Relaxed structures from a DFT study of interstitial H near the interface of amorphous HfO2 on amorphous In3GaZn2O8

They can include metastable forms and reference structures, such as a clean host or a free molecule. Learned potentials proposed many of the starting structures, and made any amorphous part.

A periodic cell (Ga10HHf40In30O160Zn20, charge +1), relaxed in r2SCAN:
261
Lattice="11 0 0 0 11 0 0 0 26.6804" pbc="T T T"
O 4.353 5.73 0.327
In 1.723 9.247 0.274
O 5.063 0.003 0.519
Ga 0.842 4.072 0.746
O 3.475 8.254 0.726
In 9.632 1.825 0.949
O 10.513 5.386 0.916
Zn 5.048 1.875 1.067
O 0.407 7.775 1.132
O 6.995 5.299 1.43
Zn 6.906 7.392 1.429
O 7.423 9.638 1.479
O 8.857 7.335 1.601
In 9.622 9.384 1.799
O 0.578 2.606 1.921
O 0.707 10.196 1.927
In 1.872 0.942 1.995
O 1.94 5.037 1.995
In 4.85 9.499 1.959
In 3.654 6.496 2.1
Zn 7.214 0.414 2.231
In 8.878 5.253 2.328
O 3.557 2.158 2.408
Zn 5.912 4.112 2.448
Ga 0.731 6.445 2.412
O 9.234 0.4 2.48
O 6.404 2.264 2.497
O 9.132 3.19 2.76
O 5.378 7.603 2.769
O 3.124 10.402 2.961
Zn 3.009 3.789 3.302
O 2.119 7.32 3.308
O 4.585 5.01 3.471
O 5.784 10.705 3.53
O 10.511 5.889 3.673
In 1.553 9.227 3.748
Zn 4.255 0.872 3.807
Zn 7.738 2.398 3.935
O 10.271 9.077 3.906
In 10.969 3.397 3.978
O 7.888 5.615 4.228
O 0.676 1.287 4.272
In 9.952 0.117 4.52
In 5.748 6.561 4.655
In 9.231 7.362 4.661
O 1.842 3.89 4.821
O 8.005 0.663 4.927
O 7.266 8.062 4.92
In 6.621 9.925 5.299
O 3.493 1.371 5.456
O 7.031 3.065 5.643
O 9.772 3.64 5.656
Ga 8.069 4.623 5.825
O 3.84 6.878 5.756
O 1.845 9.193 5.822
In 1.523 1.28 6.229
In 2.587 5.234 6.226
O 6.282 5.439 6.324
O 4.73 9.696 6.353
O 10.663 0.08 6.546
O 9.886 7.948 6.546
Ga 3.367 8.434 6.603
Zn 5.459 3.55 6.82
Ga 4.235 0.419 6.853
In 7.621 1.42 6.914
Zn 0.278 9.214 6.976
O 7.448 10.352 7.183
O 5.557 1.552 7.409
O 8.765 5.323 7.437
O 3.791 4.167 7.494
O 0.974 5.51 7.469
In 10.502 3.984 7.692
O 2.699 0.346 7.837
Ga 9.112 7.068 7.913
O 0.799 2.291 7.963
O 9.026 2.311 8.094
Zn 6.396 6.012 8.106
O 2.921 8.086 8.414
In 10.297 0.604 8.61
O 7.502 7.565 8.716
O 6.329 4.044 8.813
O 0.496 9.763 8.889
Zn 1.376 6.677 8.969
In 6.987 9.694 9.051
O 10.367 6.999 9.267
Zn 5.367 1.299 9.403
Zn 2.028 2.073 9.432
In 4.316 4.417 9.536
In 2.617 9.948 9.458
O 4.898 10.375 9.591
O 5.269 6.402 9.69
O 9.043 10.017 9.701
O 7.233 1.167 9.757
In 7.976 3.284 9.774
O 3.934 2.417 9.899
O 9.93 4.204 9.864
O 2.644 5.602 10.179
Ga 10.507 8.775 10.264
O 10.265 1.298 10.586
In 3.684 7.349 10.637
O 2.21 0.509 10.741
O 1.286 7.882 10.738
Ga 9.765 5.908 10.778
In 6.94 7.082 10.905
O 6.608 9.108 11.107
O 1.552 2.984 11.216
In 8.461 0.43 11.268
O 7.965 5.315 11.258
O 9.138 7.676 11.301
O 3.47 9.149 11.573
Ga 5.101 10.104 11.583
Zn 0.663 0.415 11.848
In 10.51 3.096 11.792
In 3.519 1.905 11.949
O 8.311 2.631 11.885
O 10.802 9.674 12.048
O 4.026 4.038 12.072
In 2.025 4.818 12.072
O 5.402 0.863 12.243
O 10.846 5.266 12.176
O 5.242 6.78 12.406
H 7.647 3.027 12.484
In 1.366 8.345 12.791
In 9.121 8.717 13.108
O 8.036 10.555 13.067
O 10.757 1.498 13.205
Ga 4.996 5.1 13.166
Zn 8.019 5.311 13.237
O 2.215 6.452 13.446
O 2.607 0.959 13.58
O 5.225 9.78 13.64
O 6.512 4.18 13.672
O 1.206 3.865 13.932
O 7.709 7.314 13.894
O 10.677 7.563 13.938
Zn 5.838 7.934 13.924
Hf 6.348 0.377 14.225
O 9.36 4.59 14.394
Hf 0.149 5.644 14.413
Zn 3.408 10.34 14.357
Hf 1.201 2.002 14.716
O 2.285 8.75 14.681
Zn 9.793 0.699 14.782
O 4.375 5.308 14.921
O 5.252 1.964 15.032
O 8.06 0.425 15.401
Hf 3.144 6.954 15.376
O 0.499 10.918 15.377
O 4.928 7.951 15.647
O 10.47 2.395 15.737
Hf 5.882 3.919 15.701
Zn 8.39 6.796 15.65
O 1.576 5.81 15.977
O 5.794 10.761 16.133
O 2.501 2.439 16.212
O 7.542 2.828 16.33
O 7.003 5.478 16.339
O 10.081 6 16.265
O 3.111 10.774 16.289
Hf 9.309 3.897 16.411
Hf 1.393 9.742 16.688
Hf 4.352 1.275 16.809
O 7.67 8.026 16.974
Hf 5.803 8.952 17.184
Hf 7.808 0.964 17.33
O 4.767 3.433 17.291
O 2.524 7.851 17.293
O 10.816 8.321 17.391
O 0.124 4.125 17.625
Hf 0.671 6.461 17.724
O 9.493 10.718 17.657
Hf 1.994 3.349 17.91
O 8.634 4.665 18.193
O 5.951 1.291 18.281
O 9.227 2.093 18.289
Hf 7.08 6.02 18.334
Hf 9.048 8.845 18.336
O 5.327 7.394 18.405
O 4.498 9.901 18.521
O 7.224 10.048 18.498
O 1.303 10.687 18.473
O 3.381 1.937 18.653
O 2.203 5.176 18.762
O 0.902 2.143 19.123
Hf 10.49 0.581 19.245
Hf 5.255 3.015 19.427
Hf 10.039 3.693 19.449
O 5.997 4.836 19.355
Hf 3.619 8.153 19.375
O 10.681 5.885 19.519
O 8.344 7.206 19.457
O 1.491 7.715 19.726
O 10.018 9.504 19.997
Hf 5.91 10.705 20.029
Hf 2.516 0.688 20.065
O 6.837 2.435 20.487
O 4.525 1.044 20.704
O 9.833 1.953 20.726
O 8.7 4.526 20.726
Hf 1.531 5.78 20.67
O 3.633 6.593 20.671
O 2.728 9.712 20.722
O 5.098 9.042 20.905
O 0.656 0.191 21.004
O 0.486 4.001 21.047
O 4.309 3.694 21.134
Hf 9.294 6.368 21.14
Hf 0.716 9.084 21.193
O 7.344 10.664 21.376
O 2.312 1.934 21.699
O 0.107 6.99 21.887
Hf 7.493 3.474 21.989
Hf 0.334 2.146 22.088
O 8.026 7.627 22.082
Hf 4.413 5.492 22.218
O 6.425 5.198 22.39
Hf 4.157 2.148 22.644
O 2.27 5.638 22.553
Hf 3.917 9.133 22.587
Hf 8.213 9.539 22.667
O 1.972 8.567 22.817
O 10.228 9.409 22.793
O 4.205 0.032 23.106
O 8.878 5.385 23.083
O 6.196 2.352 23.247
O 8.895 2.62 23.283
O 4.816 7.368 23.276
O 4.042 4.048 23.62
O 0.613 0.67 23.728
O 0.445 3.249 23.819
Hf 7.27 6.589 23.803
Hf 1.358 6.874 23.837
O 7.286 8.649 24.268
O 8.621 10.925 24.261
Hf 9.731 4.205 24.542
O 3.217 1.831 24.554
Hf 7.523 1.708 24.687
Hf 10.514 10.248 24.694
O 6.137 0.185 24.928
O 10.94 5.907 24.912
O 3.753 9.195 24.853
O 5.766 5.789 24.995
O 2.809 6.302 25.06
O 0.592 8.502 25.244
Hf 4.13 0.115 25.258
Hf 1.183 1.889 25.274
O 8.059 3.505 25.507
O 8.409 6.262 25.501
Hf 3.869 4.306 25.592
Hf 4.495 7.377 25.586
Hf 7.289 9.882 26.078
O 10.851 0.56 26.209
O 10.61 3.119 26.201
O 9.296 9.143 26.223
O 5.307 3.134 26.334
O 2.182 3.502 26.29
Zn 6.769 4.688 26.303
Hf 10.036 7.107 26.358
O 2.39 0.304 26.515
O 6.045 8.285 26.562
O 7.927 0.954 26.656

A periodic cell (Ga10HHf40In30O160Zn20, charge +1), relaxed in r2SCAN:
261
Lattice="11 0 0 0 11 0 0 0 26.6804" pbc="T T T"
O 4.362 5.751 0.329
In 1.726 9.252 0.251
O 5.069 0.015 0.511
Ga 0.847 4.08 0.737
O 3.475 8.271 0.729
In 9.638 1.83 0.935
O 10.516 5.393 0.906
Zn 5.059 1.875 1.081
O 0.411 7.787 1.129
O 7.012 5.308 1.424
Zn 6.911 7.394 1.416
O 7.416 9.657 1.481
O 8.859 7.343 1.604
In 9.619 9.389 1.779
O 0.606 2.609 1.919
O 0.706 10.215 1.899
In 1.901 0.948 1.966
O 1.953 5.063 1.96
In 4.862 9.518 1.953
In 3.653 6.522 2.098
Zn 7.218 0.424 2.258
In 8.891 5.251 2.325
O 3.584 2.147 2.446
Zn 5.905 4.126 2.419
Ga 0.733 6.45 2.402
O 9.244 0.404 2.458
O 6.44 2.287 2.47
O 9.164 3.191 2.752
O 5.384 7.62 2.753
O 3.127 10.411 2.954
Zn 3.024 3.809 3.257
O 2.11 7.329 3.317
O 4.598 5.031 3.457
O 5.769 10.723 3.538
O 10.511 5.906 3.658
In 1.53 9.244 3.69
Zn 4.217 0.853 3.882
Zn 7.743 2.458 3.917
O 10.268 9.083 3.891
In 0.008 3.364 3.975
O 7.898 5.611 4.235
O 0.708 1.259 4.288
In 9.949 0.127 4.481
In 5.762 6.585 4.63
In 9.226 7.367 4.618
O 1.856 3.971 4.751
O 7.996 0.686 4.87
O 7.279 8.093 4.866
In 6.611 9.932 5.294
O 3.54 1.294 5.584
O 7.009 3.107 5.632
O 9.777 3.652 5.625
O 3.832 6.951 5.683
Ga 8.069 4.642 5.849
O 1.824 9.375 5.771
In 1.564 0.973 6.236
In 2.593 5.296 6.158
O 6.32 5.538 6.334
O 4.768 9.697 6.416
O 9.887 7.802 6.543
Ga 3.329 8.505 6.531
O 10.602 10.987 6.509
In 7.631 1.422 6.826
Zn 5.456 3.593 6.845
Zn 0.235 9.121 6.948
Ga 4.316 0.405 7.035
O 7.463 10.361 7.177
O 0.992 5.495 7.437
O 5.627 1.599 7.489
O 3.785 4.264 7.464
O 8.778 5.151 7.55
In 10.638 3.896 7.602
O 0.838 2.158 7.908
Ga 9.132 6.928 7.931
O 2.745 0.231 7.96
O 9.041 2.268 8.024
Zn 6.171 6.131 8.112
O 2.773 8.083 8.247
In 10.279 0.571 8.555
O 6.223 4.16 8.729
O 7.521 7.467 8.716
O 0.398 9.726 8.849
Zn 1.447 6.688 8.934
In 6.982 9.528 9.005
Zn 2.127 1.896 9.348
O 10.404 6.973 9.28
In 8.047 3.61 9.443
Zn 5.567 1.435 9.512
In 4.227 4.455 9.536
In 2.519 9.741 9.55
O 5.166 10.508 9.572
O 8.948 10.053 9.685
O 10.06 4.187 9.819
O 5.204 6.449 9.81
O 3.968 2.426 9.872
O 7.314 1.77 10.179
O 2.581 5.642 10.231
Ga 10.451 8.769 10.251
O 10.338 1.215 10.536
O 2.255 0.429 10.738
O 1.298 8.045 10.722
Ga 9.814 5.886 10.79
In 6.956 6.992 11.001
O 8.003 5.181 11.148
In 3.702 7.172 11.144
O 6.649 9.025 11.134
O 1.604 2.938 11.183
In 8.525 0.449 11.261
O 9.131 7.621 11.304
O 3.586 9.173 11.459
Ga 5.194 10.125 11.53
In 10.551 3.007 11.642
H 7.707 2.567 11.718
Zn 0.727 0.375 11.855
In 3.537 1.904 11.918
O 10.713 9.691 12.042
O 4.017 4.07 12.08
In 1.988 4.761 12.113
O 5.415 0.884 12.234
O 10.818 5.202 12.206
O 8.464 2.591 12.346
O 5.355 6.744 12.531
In 1.291 8.359 12.801
Zn 8.042 4.432 13.014
O 8.013 10.609 13.041
In 9.075 8.738 13.104
O 10.836 1.492 13.166
O 2.552 6.596 13.155
Ga 4.918 5.096 13.277
O 2.615 0.996 13.571
O 5.207 9.835 13.645
O 6.364 4.14 13.802
O 10.684 7.505 13.877
O 1.218 3.934 13.975
O 7.697 7.55 14.008
Zn 5.869 8.033 13.981
Hf 6.35 0.426 14.218
Zn 3.397 10.372 14.333
Hf 10.995 5.605 14.434
O 9.203 4.659 14.487
O 2.24 8.78 14.645
Zn 9.781 0.752 14.704
Hf 1.198 2.026 14.713
O 4.281 5.31 15.015
O 5.204 1.946 15.099
O 8.073 0.464 15.384
Hf 3.142 7.021 15.365
O 0.49 10.963 15.386
Zn 8.291 6.702 15.595
O 10.441 2.448 15.666
O 4.907 7.989 15.671
Hf 5.814 3.912 15.786
O 1.5 5.936 15.856
O 2.473 2.39 16.238
O 5.849 10.765 16.161
O 10.025 5.985 16.307
O 3.12 10.728 16.279
O 7.485 2.829 16.386
O 6.928 5.472 16.407
Hf 9.266 3.875 16.473
Hf 1.366 9.76 16.686
Hf 4.341 1.214 16.852
O 7.658 7.976 17.024
Hf 5.823 8.954 17.205
Hf 7.798 0.942 17.319
O 2.523 7.86 17.28
O 4.653 3.431 17.358
O 10.82 8.322 17.38
O 0.155 4.123 17.609
Hf 0.665 6.451 17.691
O 9.49 10.711 17.657
Hf 2.039 3.337 17.927
O 9.254 2.107 18.24
O 8.629 4.668 18.239
O 5.953 1.291 18.306
Hf 9.051 8.83 18.33
Hf 7.072 6.038 18.37
O 5.321 7.406 18.433
O 4.502 9.924 18.522
O 7.235 10.047 18.516
O 1.3 10.693 18.475
O 3.373 1.888 18.679
O 2.206 5.203 18.731
O 0.909 2.151 19.135
Hf 10.493 0.584 19.233
Hf 5.245 3.01 19.447
Hf 10.066 3.697 19.449
O 5.986 4.832 19.373
Hf 3.615 8.168 19.374
O 10.69 5.887 19.514
O 8.356 7.213 19.488
O 1.494 7.729 19.727
O 10.023 9.505 19.992
Hf 5.916 10.721 20.039
Hf 2.511 0.685 20.095
O 6.839 2.44 20.498
O 4.53 1.054 20.729
O 9.832 1.957 20.707
O 8.731 4.518 20.749
Hf 1.54 5.792 20.654
O 3.633 6.606 20.67
O 2.726 9.716 20.732
O 5.097 9.057 20.909
O 0.645 0.195 21.008
O 0.503 4.005 21.046
O 4.288 3.7 21.139
Hf 9.304 6.367 21.146
Hf 0.71 9.086 21.192
O 7.348 10.677 21.386
O 2.308 1.933 21.721
O 0.115 6.993 21.885
Hf 7.497 3.484 21.99
Hf 0.325 2.151 22.085
O 8.03 7.626 22.091
Hf 4.412 5.5 22.216
O 6.425 5.206 22.387
O 2.273 5.644 22.545
Hf 3.917 9.138 22.588
Hf 4.159 2.157 22.652
Hf 8.213 9.538 22.666
O 1.971 8.572 22.821
O 10.229 9.408 22.792
O 4.205 0.035 23.111
O 8.876 5.39 23.095
O 6.2 2.364 23.254
O 8.91 2.621 23.274
O 4.815 7.375 23.279
O 4.048 4.06 23.626
O 0.614 0.675 23.723
O 0.45 3.255 23.817
Hf 7.271 6.596 23.805
Hf 1.362 6.875 23.83
O 7.284 8.657 24.27
O 8.627 10.928 24.253
Hf 9.738 4.208 24.538
O 3.224 1.838 24.556
Hf 7.536 1.71 24.677
Hf 10.517 10.253 24.686
O 6.143 0.193 24.921
O 10.942 5.912 24.908
O 3.746 9.203 24.859
O 5.768 5.795 24.997
O 2.811 6.309 25.061
O 0.589 8.505 25.238
Hf 4.137 0.122 25.255
Hf 1.189 1.896 25.265
O 8.065 3.509 25.498
O 8.407 6.276 25.507
Hf 3.873 4.322 25.597
Hf 4.499 7.386 25.586
Hf 7.289 9.896 26.076
O 10.858 0.567 26.2
O 10.618 3.125 26.2
O 9.296 9.152 26.221
O 2.189 3.504 26.287
Zn 6.778 4.692 26.297
O 5.303 3.157 26.362
Hf 10.04 7.111 26.352
O 2.397 0.314 26.511
O 7.937 0.96 26.64
O 6.045 8.298 26.561

A periodic cell (Ga10HHf40In30O160Zn20, charge +1), relaxed in r2SCAN:
261
Lattice="11 0 0 0 11 0 0 0 26.6804" pbc="T T T"
O 4.347 5.732 0.331
In 1.721 9.245 0.269
O 5.063 0.004 0.514
Ga 0.837 4.077 0.746
O 3.471 8.254 0.725
In 9.626 1.83 0.943
O 10.506 5.388 0.914
Zn 5.041 1.874 1.065
O 0.398 7.78 1.136
O 6.992 5.294 1.426
Zn 6.896 7.381 1.42
O 7.406 9.643 1.476
O 8.845 7.333 1.593
In 9.602 9.383 1.783
O 0.569 2.611 1.916
O 0.685 10.213 1.902
In 1.866 0.954 1.976
O 1.935 5.047 1.986
In 4.857 9.499 1.955
In 3.644 6.502 2.106
Zn 7.198 0.417 2.238
In 8.87 5.257 2.329
O 3.552 2.164 2.405
Zn 5.892 4.117 2.436
Ga 0.718 6.443 2.413
O 9.215 0.403 2.465
O 6.399 2.27 2.486
O 9.129 3.196 2.762
O 5.376 7.602 2.763
O 3.117 10.406 2.92
Zn 3 3.795 3.295
O 2.101 7.329 3.306
O 4.579 5.014 3.47
O 5.774 10.707 3.539
O 10.498 5.888 3.676
In 1.526 9.244 3.692
Zn 4.236 0.863 3.798
Zn 7.722 2.429 3.925
O 10.246 9.076 3.881
In 10.957 3.393 3.992
O 0.66 1.281 4.248
O 7.878 5.627 4.233
In 9.931 0.118 4.484
In 5.741 6.576 4.658
In 9.216 7.37 4.655
O 1.825 3.921 4.797
O 7.987 0.678 4.914
O 7.258 8.085 4.918
In 6.619 9.941 5.323
O 3.451 1.346 5.445
O 7.001 3.109 5.623
O 9.738 3.587 5.673
O 3.807 6.9 5.686
Ga 8.056 4.649 5.838
O 1.826 9.314 5.754
In 1.497 1.185 6.204
In 2.563 5.259 6.209
O 4.718 9.701 6.328
O 6.284 5.503 6.358
O 10.619 0.051 6.503
O 9.879 7.936 6.541
Ga 3.322 8.462 6.514
Ga 4.212 0.41 6.834
Zn 5.46 3.614 6.839
In 7.625 1.466 6.862
Zn 0.285 9.184 6.952
O 7.41 10.404 7.233
O 5.547 1.571 7.34
O 8.786 5.309 7.434
O 3.774 4.211 7.488
O 0.965 5.518 7.467
In 10.515 3.971 7.691
O 2.713 0.328 7.887
O 0.782 2.251 7.91
Ga 9.135 7.042 7.921
O 8.938 2.264 8.194
Zn 6.348 6.055 8.167
O 2.803 8.103 8.257
In 10.275 0.582 8.547
O 7.527 7.541 8.742
O 6.297 4.091 8.795
Zn 1.436 6.725 8.947
O 0.437 9.763 8.851
In 6.992 9.615 9.083
Zn 5.334 1.282 9.255
Zn 2.105 1.946 9.306
O 10.392 7.026 9.279
In 4.278 4.47 9.533
In 2.583 9.8 9.502
O 4.974 10.373 9.606
O 8.982 10.09 9.732
In 7.941 3.377 9.846
O 9.995 4.24 9.804
O 5.247 6.446 9.813
O 3.958 2.442 9.864
O 7.021 1.398 10.169
O 2.618 5.662 10.21
Ga 10.474 8.799 10.249
O 10.45 1.226 10.503
O 2.292 0.465 10.719
O 1.314 8.045 10.703
Ga 9.779 5.91 10.775
In 6.975 7.042 11.01
O 1.636 3.005 11.148
In 3.725 7.203 11.088
O 7.979 5.253 11.19
O 6.641 9.076 11.175
In 8.61 0.575 11.293
O 9.135 7.667 11.316
H 6.095 1.329 11.451
In 10.614 3.052 11.615
O 3.516 9.166 11.584
Ga 5.136 10.078 11.56
Zn 0.753 0.375 11.831
In 3.461 1.979 11.889
O 8.555 2.71 11.868
O 4.037 4.101 12.072
In 2.007 4.83 12.097
O 10.755 9.704 12.051
O 5.458 0.961 12.165
O 10.856 5.269 12.174
O 5.361 6.786 12.536
In 1.326 8.369 12.784
Zn 8.057 4.237 12.949
In 9.104 8.793 13.1
O 8.049 10.711 13.061
O 10.847 1.481 13.156
O 2.568 6.61 13.18
Ga 4.963 5.12 13.263
O 2.655 1.035 13.56
O 5.211 9.936 13.609
O 6.375 4.101 13.782
O 1.215 3.936 13.937
O 10.697 7.531 13.877
Zn 5.849 8.091 13.963
O 7.696 7.706 14.07
Hf 6.423 0.424 14.319
Zn 3.38 10.392 14.346
O 9.203 4.633 14.434
Hf 10.983 5.618 14.39
Zn 9.812 0.717 14.71
Hf 1.197 2.044 14.697
O 2.248 8.791 14.656
O 4.319 5.319 15.005
O 5.228 1.929 15.09
Hf 3.142 7.016 15.348
O 0.519 10.964 15.39
O 8.127 0.391 15.453
Zn 8.293 6.726 15.568
O 10.44 2.441 15.655
O 4.9 8.023 15.652
Hf 5.831 3.911 15.771
O 1.496 5.931 15.83
O 2.479 2.395 16.227
O 5.862 10.752 16.173
O 10.014 5.978 16.271
O 3.132 10.734 16.291
O 7.502 2.798 16.357
Hf 9.266 3.882 16.44
O 6.966 5.453 16.383
Hf 1.38 9.749 16.691
Hf 4.35 1.221 16.857
O 7.659 7.948 17.053
Hf 5.829 8.928 17.214
O 4.678 3.412 17.341
O 2.518 7.848 17.274
Hf 7.823 0.938 17.368
O 10.82 8.309 17.381
O 0.153 4.12 17.59
Hf 0.663 6.434 17.667
O 9.51 10.698 17.687
Hf 2.033 3.329 17.92
O 8.637 4.655 18.221
O 5.958 1.28 18.313
O 9.26 2.096 18.26
Hf 9.06 8.817 18.345
Hf 7.094 6.026 18.357
O 5.315 7.385 18.42
O 4.512 9.906 18.525
O 7.244 10.039 18.521
O 1.314 10.681 18.484
O 3.377 1.886 18.676
O 2.204 5.195 18.716
O 0.91 2.147 19.129
Hf 10.508 0.573 19.253
Hf 5.255 3.007 19.449
Hf 10.072 3.692 19.444
O 5.992 4.824 19.351
Hf 3.616 8.156 19.379
O 10.694 5.882 19.504
O 8.358 7.198 19.496
O 1.504 7.727 19.735
O 10.029 9.487 20.008
Hf 5.917 10.704 20.046
Hf 2.522 0.677 20.099
O 6.848 2.441 20.498
Hf 1.543 5.787 20.646
O 4.535 1.042 20.729
O 9.842 1.953 20.716
O 8.73 4.51 20.736
O 3.639 6.585 20.659
O 2.736 9.709 20.739
O 5.101 9.04 20.913
O 0.656 0.187 21.017
O 0.506 4.002 21.04
O 4.296 3.692 21.137
Hf 9.307 6.356 21.15
Hf 0.719 9.077 21.201
O 7.353 10.666 21.387
O 2.313 1.932 21.718
O 0.117 6.986 21.883
Hf 7.506 3.482 21.996
Hf 0.333 2.15 22.093
O 8.039 7.617 22.096
Hf 4.411 5.493 22.218
O 6.424 5.199 22.386
O 2.272 5.641 22.539
Hf 3.919 9.131 22.597
Hf 4.162 2.152 22.656
Hf 8.219 9.53 22.67
O 1.976 8.563 22.828
O 10.234 9.401 22.802
O 4.2 0.032 23.114
O 8.87 5.372 23.087
O 6.201 2.358 23.25
O 8.909 2.612 23.282
O 4.816 7.363 23.277
O 4.043 4.052 23.622
O 0.612 0.674 23.729
O 0.451 3.255 23.819
Hf 7.266 6.587 23.806
Hf 1.359 6.865 23.831
O 7.279 8.649 24.268
O 8.623 10.92 24.259
Hf 9.733 4.203 24.545
O 3.222 1.838 24.562
Hf 7.529 1.703 24.683
Hf 10.516 10.248 24.696
O 6.136 0.186 24.922
O 10.938 5.907 24.91
O 3.754 9.193 24.857
O 5.763 5.786 25
O 2.808 6.295 25.055
O 0.589 8.499 25.246
Hf 4.129 0.115 25.26
Hf 1.183 1.892 25.274
O 8.059 3.502 25.502
O 8.407 6.262 25.499
Hf 3.865 4.307 25.595
Hf 4.491 7.372 25.591
Hf 7.281 9.884 26.074
O 10.847 0.567 26.206
O 10.609 3.122 26.198
O 9.29 9.145 26.221
O 5.304 3.139 26.34
O 2.179 3.501 26.294
Zn 6.767 4.68 26.3
Hf 10.034 7.107 26.355
O 2.385 0.304 26.507
O 7.926 0.954 26.647
O 6.041 8.283 26.558
